Relaxed point defects in Ag10Si3S11 (P-1)

Each is one defect in a periodic cell, named by the atoms that it adds and removes. Nearby atoms may have rearranged, and its site needn't be the most stable one. Unless it was free, the lattice is the bulk crystal's, which may come from another functional.

One S vacancy (Ag40S43Si12, charge +2), loosely relaxed in r2SCAN:
95
Lattice="4.0021 -12.1983 -0.0793 12.8674 -0.1029 0.0104 2.3674 4.4686 12.5904" pbc="T T T"
Ag 13.188 -5.025 0.453
Ag 6.853 -4.93 0.45
S 14.373 -9.813 0.636
S 7.97 -9.738 0.638
Si 12.231 -9.821 0.767
Si 5.82 -9.717 0.768
S 5.463 -2.067 1.137
S 11.912 -2.132 1.085
Ag 11 0.098 1.167
Ag 4.575 0.177 1.225
S 11.571 -7.839 1.318
S 5.239 -7.721 1.311
Ag 1.791 -1.466 1.546
Ag 8.196 -1.494 1.511
S 14.948 -5.563 1.98
S 8.655 -5.51 1.953
Ag 4.056 -3.946 1.962
Ag 10.772 -4.142 2.06
S 11.556 -11.28 2.181
S 5.104 -11.186 2.166
Ag 15.791 -8.191 2.337
Ag 9.268 -8.252 2.429
Ag 9.696 0.874 3.624
Si 7.883 -4.583 3.691
Ag 3.092 0.636 3.657
Ag 11.859 -7.622 3.845
Si 14.285 -4.695 3.809
Ag 5.373 -7.503 3.92
S 8.469 -2.575 3.866
S 14.833 -2.649 3.905
S 5.799 -4.904 3.959
S 14.166 -8.668 4.187
Ag 17.05 -10.296 4.312
S 7.631 -8.754 4.26
S 12.224 -5.02 4.26
Ag 10.957 -10.504 4.522
Ag 11.033 -2.826 4.6
Ag 4.548 -2.78 4.651
S 11.535 -0.258 4.897
S 5.093 -0.175 4.929
Si 9.169 -7.619 4.969
S 8.915 -5.56 5.397
S 15.501 -5.549 5.375
Si 15.174 -7.685 5.738
Ag 7.142 -1.737 5.868
Ag 13.555 -1.823 5.965
S 17.117 -8.463 6.06
S 10.72 -8.418 6.071
Ag 5.485 -5.332 6.376
S 2.046 0.628 6.438
S 8.534 0.567 6.559
Ag 12.186 -5.948 6.699
Si 10.491 -0.251 6.768
Si 3.99 -0.148 6.763
S 10.158 -2.396 7.124
S 3.675 -2.268 7.197
S 14.101 -7.621 7.603
Ag 8.25 -4.741 7.731
Ag 14.823 -5.103 7.989
S 13.358 -3.052 8.334
S 11.475 0.764 8.312
Ag 14.637 2.113 8.301
S 6.961 -2.67 8.369
S 4.895 0.808 8.394
Ag 9.106 2.309 8.474
Ag 6.222 2.885 8.54
S 10.662 -5.326 8.641
S 4.526 -5.161 8.629
Si 11.273 -3.293 8.742
Ag 13.666 -0.54 8.71
Ag 7.342 -0.057 8.737
Si 4.912 -3.071 8.777
Ag 16.108 -8.449 8.868
Ag 9.979 0.174 10.268
Ag 3.388 0.325 10.291
S 14.158 3.381 10.334
Ag 8.368 -3.597 10.433
S 7.753 3.474 10.397
Ag 14.904 -3.652 10.496
S 10.599 -2.407 10.553
S 4.197 -2.281 10.613
Ag 17.522 -6.364 11.008
Ag 11.072 -6.302 11.004
Ag 14.659 -7.954 11.304
Ag 8.373 -7.849 11.333
S 13.946 -0.094 11.268
S 7.584 0.003 11.283
S 7.372 -5.665 11.428
S 13.774 -5.707 11.42
Si 13.417 1.93 11.767
Si 7.014 2.015 11.789
S 11.28 1.966 11.873
S 4.871 2.054 11.863
Ag 12.355 -2.931 12.101
Ag 6.005 -2.726 12.141

One S vacancy (Ag40S43Si12, charge -2), relaxed in r2SCAN:
95
Lattice="4.0021 -12.1983 -0.0793 12.8674 -0.1029 0.0104 2.3674 4.4686 12.5904" pbc="T T T"
S 7.9 -9.853 0.391
Ag 13.273 -4.964 0.389
Ag 6.782 -5.085 0.472
S 14.391 -9.791 0.618
Si 5.787 -9.736 0.74
Si 12.26 -9.741 0.823
S 11.914 -2.061 1.06
S 5.48 -2.048 1.194
Ag 4.456 0.143 1.232
Ag 10.921 0.126 1.243
S 5.242 -7.718 1.287
S 11.652 -7.729 1.285
Ag 8.132 -1.37 1.506
Ag 1.809 -1.295 1.56
S 15.039 -5.466 1.943
S 8.645 -5.376 1.934
Ag 10.814 -4.117 2.009
Ag 4.398 -4.177 2.1
S 5.22 -11.148 2.263
S 11.648 -11.145 2.319
Ag 15.768 -8.101 2.28
Ag 9.4 -8.007 2.304
Si 14.339 -4.615 3.761
Si 7.925 -4.512 3.753
S 8.46 -2.457 3.824
Ag 5.311 -7.438 3.912
S 14.866 -2.569 3.906
Ag 9.721 1.002 3.86
Ag 3.237 1.162 3.891
S 7.673 -8.453 3.953
Ag 11.724 -7.598 4.023
S 14.112 -8.554 4.141
S 5.855 -4.855 4.143
S 12.26 -4.933 4.116
Ag 10.36 -10.104 4.309
Ag 17.094 -10.264 4.37
Ag 10.968 -2.798 4.602
Ag 4.574 -2.742 4.665
S 11.687 -0.227 4.996
S 5.184 -0.145 4.988
S 9.064 -5.381 5.324
S 15.505 -5.486 5.352
Si 15.081 -7.599 5.734
Si 8.299 -7.423 5.733
Ag 7.182 -1.745 5.913
Ag 13.578 -1.937 6.002
S 17.005 -8.437 6.073
S 10.274 -8.319 6.133
Ag 11.943 -6.069 6.46
S 8.65 0.622 6.511
S 2.395 1.036 6.717
Ag 6.106 -6.49 6.836
Si 10.573 -0.212 6.831
Si 4.2 -0.069 6.892
S 10.187 -2.339 7.138
S 3.724 -2.204 7.15
S 13.984 -7.567 7.565
Ag 7.192 -8.923 7.754
Ag 14.654 -4.982 7.862
S 7.013 -2.989 8.206
Ag 8.635 2.315 8.334
S 13.429 -2.826 8.411
S 11.533 0.705 8.448
Ag 8.45 -6.499 8.47
S 4.418 -5.244 8.478
S 5.303 0.687 8.492
S 10.929 -5.263 8.603
Ag 13.956 -0.2 8.564
Ag 9.81 -8.913 8.738
Ag 15.875 -8.881 8.712
Si 4.956 -3.189 8.656
Si 11.341 -3.213 8.739
Ag 7.559 -0.518 8.732
Ag 8.435 -4.02 10.15
Ag 9.924 0.217 10.338
Ag 3.54 0.531 10.272
S 13.964 3.428 10.259
Ag 7.757 -8.244 10.489
Ag 15.072 -3.862 10.499
S 4.263 -2.359 10.493
S 7.879 3.34 10.463
S 10.534 -2.47 10.557
Ag 10.227 -6.749 10.716
Ag 17.218 -6.372 10.88
Ag 14.505 -7.986 11.248
S 14.058 0.023 11.198
S 7.548 -0.059 11.348
S 7.121 -5.694 11.534
S 13.728 -5.69 11.52
Si 13.406 2.008 11.741
Si 7.019 1.971 11.863
S 11.268 1.973 11.926
Ag 12.289 -3.238 12.045
Ag 6.033 -3.07 11.966
S 4.894 2.069 12.051

One S vacancy (Ag40S43Si12, charge +1, atomic moments summing to 0.7 μB), relaxed in r2SCAN:
95
Lattice="4.0021 -12.1983 -0.0793 12.8674 -0.1029 0.0104 2.3674 4.4686 12.5904" pbc="T T T"
Ag 13.166 -5.165 0.454
Ag 6.794 -4.937 0.462
S 14.437 -9.867 0.616
Si 12.291 -9.81 0.694
S 7.99 -9.725 0.664
Si 5.833 -9.722 0.8
S 11.738 -7.774 1.076
S 11.942 -2.165 1.087
S 5.481 -2.058 1.115
Ag 11.014 0.051 1.186
Ag 4.622 0.193 1.231
S 5.234 -7.734 1.336
Ag 1.837 -1.423 1.563
Ag 8.231 -1.396 1.552
S 8.641 -5.475 1.929
S 14.983 -5.534 1.985
Ag 4.145 -3.99 1.97
Ag 10.832 -4.199 2.093
S 5.183 -11.192 2.215
S 11.577 -11.18 2.191
Ag 9.104 -8.112 2.334
Ag 15.796 -8.189 2.385
Ag 11.681 -7.548 3.645
Ag 9.743 0.998 3.64
Si 7.906 -4.58 3.714
Ag 3.268 0.934 3.698
Si 14.301 -4.665 3.806
S 8.471 -2.558 3.858
S 14.851 -2.621 3.906
Ag 5.444 -7.478 3.964
S 5.805 -4.877 3.951
S 14.056 -8.57 4.152
Ag 17.049 -10.295 4.318
S 12.237 -4.994 4.256
Ag 10.932 -10.339 4.519
S 7.547 -8.769 4.573
Ag 4.56 -2.758 4.634
Ag 11.023 -2.811 4.607
Si 9.276 -7.634 4.804
S 11.536 -0.24 4.912
S 5.152 -0.174 4.977
S 8.896 -5.567 5.388
S 15.483 -5.529 5.391
Si 15.103 -7.663 5.724
Ag 7.159 -1.733 5.884
S 17.032 -8.475 6.041
Ag 13.555 -1.821 5.958
S 10.69 -8.384 6.175
Ag 5.474 -5.48 6.353
S 2.067 0.596 6.475
S 8.544 0.585 6.543
Ag 12.079 -6.062 6.677
Si 4.016 -0.179 6.789
Si 10.493 -0.229 6.782
S 10.15 -2.375 7.129
S 3.675 -2.309 7.186
S 14.08 -7.613 7.616
Ag 8.202 -4.756 7.65
Ag 14.763 -5.108 7.99
S 11.466 0.779 8.34
Ag 1.908 2.191 8.33
S 13.335 -3.035 8.352
S 6.951 -2.702 8.375
S 4.906 0.753 8.445
Ag 9.04 2.338 8.456
Ag 6.101 2.933 8.527
S 4.513 -5.211 8.613
S 10.638 -5.304 8.655
Ag 13.669 -0.516 8.694
Ag 7.365 -0.069 8.701
Ag 16.116 -8.544 8.805
Si 11.248 -3.277 8.754
Si 4.903 -3.124 8.765
Ag 9.947 0.208 10.28
Ag 3.396 0.279 10.341
S 14.135 3.342 10.329
Ag 8.354 -3.649 10.389
S 7.684 3.463 10.377
Ag 14.837 -3.622 10.48
S 4.195 -2.35 10.609
S 10.554 -2.396 10.564
Ag 17.554 -6.397 10.982
Ag 11.119 -6.281 11.009
Ag 14.673 -8.043 11.288
Ag 8.395 -7.867 11.347
S 13.942 -0.125 11.269
S 7.554 -0.005 11.271
S 13.831 -5.798 11.368
S 7.399 -5.688 11.458
Si 13.427 1.895 11.783
Si 6.997 2.01 11.787
S 11.293 1.915 11.945
S 4.856 2.035 11.898
Ag 12.297 -3.005 12.093
Ag 5.991 -2.817 12.145

One S vacancy (Ag40S43Si12, charge -1, atomic moments summing to 0.6 μB), relaxed in r2SCAN:
95
Lattice="4.0021 -12.1983 -0.0793 12.8674 -0.1029 0.0104 2.3674 4.4686 12.5904" pbc="T T T"
Ag 13.268 -4.932 0.399
S 7.925 -9.87 0.474
Ag 6.808 -4.97 0.465
S 14.399 -9.801 0.634
Si 5.801 -9.77 0.727
Si 12.264 -9.756 0.819
S 11.902 -2.076 1.067
S 5.459 -2.053 1.181
S 5.241 -7.758 1.264
S 11.644 -7.753 1.3
Ag 10.916 0.113 1.256
Ag 4.439 0.125 1.36
Ag 8.139 -1.425 1.49
Ag 1.766 -1.411 1.573
S 15.027 -5.469 1.948
S 8.621 -5.423 1.969
Ag 10.755 -4.1 2.017
Ag 4.371 -4.158 2.097
S 5.151 -11.184 2.208
S 11.632 -11.19 2.284
Ag 15.785 -8.12 2.302
Ag 9.41 -8.052 2.369
Si 7.875 -4.554 3.774
Si 14.327 -4.624 3.772
S 8.442 -2.506 3.828
Ag 9.663 0.948 3.848
Ag 5.36 -7.452 3.889
S 14.855 -2.574 3.918
Ag 3.087 1.028 3.909
S 7.684 -8.533 4.025
Ag 11.814 -7.604 3.978
S 5.807 -4.872 4.147
S 12.247 -4.949 4.138
S 14.166 -8.597 4.177
Ag 17.071 -10.266 4.346
Ag 10.488 -10.146 4.337
Ag 10.951 -2.813 4.609
Ag 4.562 -2.736 4.689
S 11.649 -0.235 4.985
S 5.148 -0.112 4.98
S 15.502 -5.485 5.364
S 8.972 -5.415 5.407
Si 8.391 -7.513 5.749
Si 15.128 -7.604 5.751
Ag 7.149 -1.7 5.862
Ag 13.526 -1.969 5.993
S 17.061 -8.432 6.076
S 10.38 -8.331 6.114
Ag 12.033 -6.083 6.47
S 8.619 0.622 6.521
S 2.34 1.026 6.698
Si 10.543 -0.223 6.822
Ag 6.059 -6.507 6.91
Si 4.158 -0.045 6.882
S 10.152 -2.354 7.139
S 3.694 -2.18 7.158
S 14.031 -7.578 7.587
Ag 7.268 -8.924 7.672
Ag 14.669 -4.998 7.899
S 7.002 -2.899 8.188
Ag 8.489 -6.403 8.367
S 13.395 -2.864 8.401
S 11.509 0.703 8.434
Ag 8.729 2.337 8.351
S 4.442 -5.201 8.511
S 5.223 0.802 8.473
S 10.909 -5.298 8.583
Ag 13.916 -0.245 8.551
Ag 9.92 -8.836 8.66
Si 11.309 -3.224 8.738
Si 4.957 -3.134 8.656
Ag 7.466 -0.401 8.716
Ag 15.913 -8.886 8.755
Ag 8.365 -3.924 10.115
S 14.029 3.435 10.249
Ag 9.891 0.173 10.288
Ag 3.505 0.524 10.264
Ag 7.814 -8.17 10.446
S 7.849 3.423 10.447
Ag 15.151 -3.884 10.543
S 4.278 -2.314 10.503
S 10.512 -2.496 10.563
Ag 10.343 -6.613 10.764
Ag 17.3 -6.354 10.911
Ag 14.524 -7.972 11.25
S 14.053 0.016 11.189
S 7.54 -0.003 11.33
S 7.224 -5.727 11.451
S 13.745 -5.684 11.504
Si 13.434 2.009 11.725
Si 7.007 2.027 11.837
S 11.288 1.989 11.878
Ag 6.019 -3.042 11.99
S 4.874 2.181 11.952
Ag 12.246 -3.286 12.08

One Ag vacancy (Ag39S44Si12, charge -1), relaxed in r2SCAN:
95
Lattice="4.0021 -12.1983 -0.0793 12.8674 -0.1029 0.0104 2.3674 4.4686 12.5904" pbc="T T T"
Ag 13.248 -5.005 0.423
Ag 6.804 -4.898 0.422
S 7.961 -9.744 0.592
S 14.348 -9.892 0.692
Si 5.829 -9.765 0.75
Si 12.202 -9.851 0.761
S 11.872 -2.17 1.108
S 5.414 -2.111 1.111
S 5.195 -7.774 1.29
S 11.655 -7.819 1.256
Ag 10.878 0.02 1.307
Ag 4.864 0.289 1.346
Ag 8.162 -1.475 1.526
Ag 1.832 -1.389 1.558
S 8.583 -5.484 1.936
S 15.027 -5.561 1.957
S 11.419 -11.284 2.116
Ag 4.333 -4.167 2.104
Ag 10.765 -4.212 2.084
S 5.164 -11.199 2.191
Ag 15.768 -8.221 2.391
Ag 9.391 -8.12 2.353
Ag 3.165 0.889 3.749
Si 14.343 -4.677 3.773
Si 7.902 -4.618 3.759
S 8.453 -2.581 3.845
Ag 5.444 -7.596 3.891
Ag 11.971 -7.635 3.853
S 2.047 -2.539 3.862
S 7.762 -8.632 4.159
S 12.275 -5.005 4.18
S 5.837 -4.942 4.193
Ag 10.892 -10.307 4.346
Ag 16.913 -10.309 4.303
S 14.215 -8.773 4.259
Ag 4.63 -2.751 4.633
Ag 11.024 -2.829 4.612
S 11.614 -0.286 4.9
S 5.151 -0.172 4.927
S 9.085 -5.495 5.34
S 15.51 -5.541 5.368
Si 15.151 -7.67 5.749
Si 8.736 -7.632 5.708
Ag 7.198 -1.691 5.887
Ag 13.55 -1.723 5.859
S 10.681 -8.42 6.024
S 17.109 -8.453 6.067
S 8.574 0.616 6.449
S 2.167 0.666 6.477
Ag 12.063 -6.102 6.614
Ag 5.636 -6.043 6.624
Si 10.523 -0.199 6.707
Si 4.095 -0.156 6.792
S 10.123 -2.33 7.141
S 3.719 -2.29 7.158
S 7.689 -7.591 7.585
S 14.106 -7.62 7.629
Ag 8.204 -4.997 7.859
Ag 14.633 -5.041 7.885
Ag 8.65 2.424 8.234
Ag 2.191 2.49 8.225
S 13.381 -2.874 8.305
S 6.956 -2.843 8.334
S 11.456 0.785 8.317
S 5.064 0.823 8.363
S 10.773 -5.243 8.649
Ag 7.407 -0.206 8.594
Ag 13.782 -0.244 8.618
Ag 16.099 -8.805 8.733
Ag 9.667 -8.725 8.732
S 17.21 -5.307 8.679
Si 4.889 -3.161 8.747
Si 11.312 -3.194 8.717
Ag 9.866 0.289 10.188
Ag 3.425 0.354 10.188
Ag 14.861 -3.653 10.417
Ag 8.452 -3.648 10.425
S 7.642 3.423 10.354
S 14.083 3.374 10.356
S 10.616 -2.341 10.546
S 4.186 -2.3 10.569
Ag 17.511 -6.36 11.045
Ag 11.09 -6.328 10.999
S 13.984 -0.087 11.234
S 7.542 -0.023 11.23
Ag 14.758 -7.955 11.25
Ag 8.333 -7.887 11.273
S 7.349 -5.686 11.413
S 13.807 -5.741 11.379
Si 13.402 1.915 11.777
Si 6.95 1.972 11.78
S 11.259 1.948 11.891
S 4.811 2.01 11.906
Ag 5.917 -2.912 12.12
Ag 12.368 -2.91 12.097

One Si vacancy (Ag40S44Si11, charge -4), loosely relaxed in r2SCAN:
95
Lattice="4.0021 -12.1983 -0.0793 12.8674 -0.1029 0.0104 2.3674 4.4686 12.5904" pbc="T T T"
Ag 6.698 -5.251 0.386
Ag 13.58 -3.923 0.427
S 8.346 -9.734 0.612
S 14.572 -10.055 0.712
Si 12.433 -9.893 0.749
S 11.676 -2.265 1.05
S 5.319 -2.192 1.132
S 11.894 -7.87 1.207
Ag 4.667 0.157 1.158
S 5.002 -7.028 1.298
Ag 12.109 0.165 1.339
Ag 7.976 -1.633 1.462
Ag 1.912 -1.029 1.747
S 14.791 -5.461 1.878
S 8.582 -5.523 1.985
Ag 4.381 -4.51 1.97
S 5.254 -10.827 2.132
S 11.758 -11.328 2.195
Ag 15.786 -8.163 2.241
Ag 10.779 -4.338 2.158
Ag 9.42 -8.137 2.338
Ag 10.066 0.906 3.38
Ag 3.267 0.908 3.541
Ag 5.422 -7.643 3.695
Si 14.259 -4.65 3.722
Ag 11.839 -7.621 3.788
Si 7.897 -4.656 3.814
S 8.43 -2.6 3.826
S 14.8 -2.605 3.885
S 14.171 -8.644 4.124
Ag 10.569 -10.258 4.19
S 7.75 -8.588 4.182
Ag 17.13 -10.344 4.322
S 12.211 -4.975 4.259
S 5.841 -4.912 4.304
Ag 4.486 -2.798 4.476
Ag 10.952 -2.817 4.656
S 5.077 -0.181 4.907
S 11.556 -0.274 5
S 15.47 -5.521 5.294
S 9.039 -5.453 5.455
Si 15.126 -7.65 5.678
Si 8.725 -7.599 5.732
Ag 7.03 -1.85 5.819
S 10.677 -8.41 5.983
S 17.075 -8.427 6.002
Ag 13.54 -1.814 5.959
S 8.477 0.562 6.399
S 2.062 0.667 6.489
Ag 12.036 -6.087 6.632
Ag 5.699 -6.006 6.672
Si 4 -0.153 6.769
Si 10.39 -0.237 6.793
S 3.605 -2.269 7.117
S 10.058 -2.363 7.21
S 14.051 -7.651 7.54
S 7.648 -7.616 7.58
Ag 14.583 -5.052 7.856
Ag 8.384 2.411 8.109
S 6.865 -2.843 8.163
S 13.325 -2.896 8.342
S 4.982 0.86 8.315
Ag 2.212 2.473 8.279
S 11.334 0.77 8.361
Ag 8.134 -5.079 8.485
Ag 16.083 -8.846 8.586
S 17.106 -5.28 8.601
Ag 7.293 -0.288 8.579
Ag 13.68 -0.232 8.634
S 10.779 -5.27 8.673
Si 4.84 -3.137 8.677
Si 11.253 -3.218 8.802
Ag 9.328 -8.557 9.179
Ag 3.367 0.193 10.097
Ag 9.777 0.126 10.236
S 13.928 3.341 10.344
S 7.674 3.414 10.3
Ag 14.895 -3.625 10.41
S 4.237 -2.341 10.552
S 10.682 -2.374 10.65
S 7.408 -5.474 10.876
Ag 11.174 -6.302 10.986
Ag 17.81 -6.274 10.972
Ag 14.686 -8.111 11.152
S 13.987 -0.128 11.199
S 7.415 0.007 11.158
S 14.064 -5.814 11.365
Ag 8.4 -7.462 11.732
Si 13.262 1.818 11.692
Si 6.94 1.996 11.744
S 4.797 2.297 11.824
Ag 6.008 -3.496 11.922
S 11.13 1.81 11.851
Ag 12.396 -3.363 12.101
Ag 8.883 -3.765 12.153

One Si vacancy (Ag40S44Si11, charge -3, atomic moments summing to 0.8 μB), loosely relaxed in r2SCAN:
95
Lattice="4.0021 -12.1983 -0.0793 12.8674 -0.1029 0.0104 2.3674 4.4686 12.5904" pbc="T T T"
Ag 6.673 -5.268 0.395
Ag 13.559 -3.928 0.412
S 8.411 -9.808 0.543
S 14.563 -9.937 0.616
Ag 6.194 -8.904 0.619
Si 12.418 -9.889 0.695
S 5.343 -2.19 1.112
S 11.696 -2.201 1.057
S 11.831 -7.885 1.208
Ag 4.644 0.112 1.163
S 4.876 -7.018 1.324
Ag 11.862 0.285 1.423
Ag 7.998 -1.628 1.454
Ag 1.88 -1.123 1.626
S 14.8 -5.435 1.876
S 8.565 -5.536 1.963
Ag 4.33 -4.41 1.992
Ag 10.731 -4.283 2.093
S 11.764 -11.315 2.16
S 5.239 -10.964 2.161
Ag 9.444 -8.192 2.312
Ag 15.676 -8.123 2.28
Ag 9.907 0.869 3.544
Ag 3.243 0.834 3.569
Ag 5.423 -7.601 3.727
Si 14.249 -4.629 3.725
Ag 11.823 -7.578 3.82
Si 7.887 -4.647 3.777
S 8.418 -2.591 3.814
S 14.802 -2.59 3.877
Ag 10.671 -10.271 4.236
S 14.122 -8.658 4.158
S 7.744 -8.59 4.151
S 5.821 -4.904 4.245
S 12.19 -4.949 4.207
Ag 17.094 -10.287 4.298
Ag 4.476 -2.778 4.515
Ag 10.948 -2.785 4.614
S 5.113 -0.166 4.91
S 11.589 -0.255 5
S 15.456 -5.522 5.289
S 9.025 -5.455 5.413
Si 8.704 -7.593 5.711
Si 15.106 -7.647 5.691
Ag 7.059 -1.87 5.837
S 10.644 -8.414 5.994
S 17.054 -8.43 6.01
Ag 13.571 -1.816 5.968
S 8.496 0.553 6.421
S 2.099 0.7 6.484
Ag 12.043 -6.079 6.56
Ag 5.654 -6.001 6.617
Si 10.427 -0.231 6.8
Si 4.031 -0.129 6.767
S 3.635 -2.252 7.116
S 10.106 -2.357 7.195
S 14.027 -7.629 7.546
S 7.633 -7.585 7.57
Ag 14.604 -5.035 7.83
Ag 8.454 2.406 8.119
S 6.899 -2.857 8.18
S 13.367 -2.882 8.339
S 5.023 0.835 8.338
Ag 2.196 2.496 8.285
Ag 8.184 -5.07 8.375
S 11.342 0.786 8.372
Ag 16.014 -8.816 8.635
S 10.825 -5.259 8.61
S 17.145 -5.283 8.603
Ag 7.348 -0.305 8.604
Ag 13.69 -0.214 8.606
Si 4.862 -3.138 8.672
Si 11.295 -3.203 8.799
Ag 9.414 -8.689 8.996
Ag 3.356 0.212 10.079
Ag 9.845 0.031 10.278
S 7.7 3.408 10.299
S 13.912 3.39 10.328
Ag 14.917 -3.631 10.387
S 4.259 -2.326 10.542
S 10.672 -2.415 10.633
Ag 11.182 -6.292 10.884
S 7.622 -5.369 10.901
Ag 18.036 -6.231 10.954
Ag 14.545 -8.145 11.138
S 13.993 -0.071 11.191
S 7.43 -0.017 11.168
S 14.027 -5.807 11.335
Ag 8.432 -7.508 11.574
Si 13.269 1.878 11.702
Si 6.967 1.977 11.727
S 4.82 2.281 11.794
Ag 6.063 -3.506 11.853
S 11.139 1.809 11.857
Ag 12.461 -3.118 12.084

One interstitial S atom (Ag40S45Si12, charge -2), relaxed in r2SCAN:
97
Lattice="4.0021 -12.1983 -0.0793 12.8674 -0.1029 0.0104 2.3674 4.4686 12.5904" pbc="T T T"
Ag 6.988 -5.056 0.354
Ag 12.968 -5.325 0.479
Si 5.807 -9.94 0.621
S 7.945 -9.795 0.596
S 14.381 -9.902 0.668
Si 12.234 -9.83 0.733
S 5.151 -7.966 1.033
S 5.497 -2.053 1.037
S 12.032 -2.133 0.956
Ag 10.991 0.02 1.198
Ag 4.617 0.159 1.157
S 11.684 -7.847 1.314
Ag 8.16 -1.515 1.364
Ag 1.955 -1.488 1.544
S 8.932 -5.449 1.813
S 14.903 -5.584 1.94
Ag 10.845 -3.993 2.042
Ag 4.06 -3.942 1.976
S 5.124 -11.309 2.133
S 11.562 -11.271 2.168
Ag 9.201 -7.947 2.306
Ag 15.931 -8.098 2.464
S 5.973 -5.401 2.774
S 8.653 -2.62 3.556
Ag 3.183 0.813 3.645
Ag 9.586 0.751 3.697
Si 14.323 -4.754 3.801
Si 7.687 -4.574 3.784
Ag 11.879 -7.654 3.875
S 14.887 -2.7 3.89
Ag 10.342 -10.181 4.123
Ag 17.168 -10.242 4.236
S 7.708 -8.7 4.172
S 14.23 -8.724 4.171
Ag 5.473 -7.317 4.215
S 12.286 -5.034 4.275
Ag 4.389 -2.964 4.623
Ag 11.029 -2.874 4.665
S 11.599 -0.258 4.888
S 5.119 -0.213 4.879
S 9.143 -5.604 5.119
S 15.588 -5.603 5.339
S 6.457 -3.903 5.556
Ag 7.407 -1.524 5.596
Si 15.158 -7.71 5.741
Si 8.709 -7.622 5.67
Ag 13.596 -1.775 5.889
S 10.64 -8.473 6.006
S 17.11 -8.507 6.09
S 2.176 0.609 6.437
S 8.594 0.585 6.414
Ag 12.035 -6.145 6.629
Si 10.523 -0.252 6.74
Ag 5.638 -5.925 6.809
Si 4.125 -0.193 6.765
S 10.072 -2.363 7.144
S 3.755 -2.275 7.28
S 14.064 -7.674 7.58
S 7.673 -7.55 7.551
Ag 14.644 -5.076 7.846
Ag 8.207 -4.861 7.845
S 13.333 -2.94 8.239
Ag 8.584 2.35 8.213
Ag 2.343 2.465 8.159
S 11.512 0.737 8.286
S 5.097 0.83 8.312
Ag 7.346 -0.387 8.503
S 10.7 -5.285 8.613
Ag 13.869 -0.287 8.569
Ag 9.638 -8.737 8.661
Si 11.278 -3.26 8.713
Ag 16.007 -8.836 8.755
S 17.094 -5.278 8.816
S 6.923 -2.886 8.911
Si 4.827 -3.139 8.957
Ag 9.912 0.25 10.111
Ag 3.514 0.331 10.191
S 14.112 3.375 10.224
S 7.623 3.415 10.281
Ag 14.648 -3.641 10.402
S 10.696 -2.382 10.554
S 16.81 -2.388 10.709
Ag 11 -6.348 10.942
Ag 8.358 -3.262 10.988
Ag 17.725 -6.337 11.069
S 14.016 -0.069 11.118
Ag 8.265 -8.194 11.217
S 7.689 -0.034 11.179
Ag 14.79 -7.906 11.25
S 7.495 -5.946 11.256
S 13.743 -5.749 11.414
Si 7.055 1.928 11.718
Si 13.476 1.935 11.664
S 11.336 1.993 11.755
S 4.924 1.794 11.939
Ag 5.629 -3.232 12.13
Ag 12.429 -2.536 12.241

One interstitial S atom (Ag40S45Si12, charge -1, atomic moments summing to 0.8 μB), loosely relaxed in r2SCAN:
97
Lattice="4.0021 -12.1983 -0.0793 12.8674 -0.1029 0.0104 2.3674 4.4686 12.5904" pbc="T T T"
Ag 6.886 -5.08 0.45
Ag 12.967 -5.295 0.473
Si 5.825 -9.877 0.649
S 7.963 -9.766 0.584
S 14.407 -9.881 0.664
Si 12.263 -9.839 0.741
S 11.985 -2.164 1
S 5.503 -2.02 1.021
S 5.184 -7.894 1.091
Ag 4.594 0.178 1.134
Ag 11.003 0.029 1.197
S 11.682 -7.853 1.313
Ag 8.195 -1.501 1.417
Ag 1.879 -1.448 1.495
Ag 3.853 -3.77 1.838
S 14.883 -5.597 1.929
S 8.783 -5.511 1.925
Ag 10.735 -4.034 2.048
S 5.152 -11.266 2.143
S 11.594 -11.281 2.176
Ag 9.277 -8.045 2.33
Ag 15.906 -8.155 2.416
S 5.854 -5.149 2.855
S 8.654 -2.625 3.633
Ag 3.216 0.843 3.655
Ag 9.628 0.759 3.693
Si 14.286 -4.747 3.781
Si 7.733 -4.587 3.796
Ag 11.887 -7.689 3.898
S 14.846 -2.687 3.863
Ag 5.501 -7.355 4.022
Ag 10.443 -10.264 4.2
S 7.695 -8.674 4.18
S 14.239 -8.725 4.169
S 12.25 -5.052 4.24
Ag 17.163 -10.265 4.276
Ag 4.384 -2.999 4.567
Ag 11.081 -2.859 4.664
S 5.123 -0.26 4.873
S 11.622 -0.258 4.893
S 9.136 -5.592 5.199
S 15.551 -5.574 5.323
S 6.396 -4.011 5.552
Si 15.164 -7.687 5.724
Si 8.705 -7.637 5.698
Ag 7.379 -1.623 5.724
Ag 13.624 -1.791 5.929
S 10.634 -8.495 6.008
S 17.138 -8.442 6.043
S 2.175 0.617 6.438
S 8.591 0.561 6.405
Ag 12.027 -6.144 6.627
Si 10.537 -0.24 6.741
Ag 5.6 -6.074 6.79
Si 4.116 -0.206 6.757
S 10.108 -2.353 7.153
S 3.739 -2.296 7.241
S 14.078 -7.673 7.568
S 7.689 -7.575 7.589
Ag 8.199 -4.893 7.832
Ag 14.622 -5.089 7.852
Ag 8.611 2.338 8.19
Ag 2.308 2.452 8.194
S 13.358 -2.931 8.282
S 5.09 0.808 8.309
S 11.501 0.782 8.281
Ag 7.357 -0.355 8.526
S 10.715 -5.27 8.628
Ag 13.832 -0.274 8.571
Ag 9.653 -8.768 8.68
Ag 16.088 -8.753 8.719
Si 11.298 -3.245 8.73
S 17.098 -5.29 8.798
S 6.93 -2.881 8.799
Si 4.832 -3.153 8.908
Ag 9.936 0.267 10.14
Ag 3.485 0.331 10.18
S 7.67 3.423 10.256
S 14.11 3.376 10.27
Ag 14.735 -3.687 10.408
S 10.693 -2.356 10.568
S 16.87 -2.382 10.674
Ag 8.401 -3.38 10.826
Ag 11.042 -6.342 10.937
Ag 17.687 -6.337 11.059
S 14.006 -0.076 11.133
Ag 8.31 -8.093 11.209
Ag 14.76 -7.953 11.239
S 7.694 -0.024 11.195
S 7.465 -5.866 11.296
S 13.772 -5.765 11.422
Si 13.455 1.92 11.691
Si 7.072 1.96 11.697
S 11.317 1.957 11.805
S 4.929 1.865 11.882
Ag 5.741 -3.092 12.107
Ag 12.442 -2.735 12.177
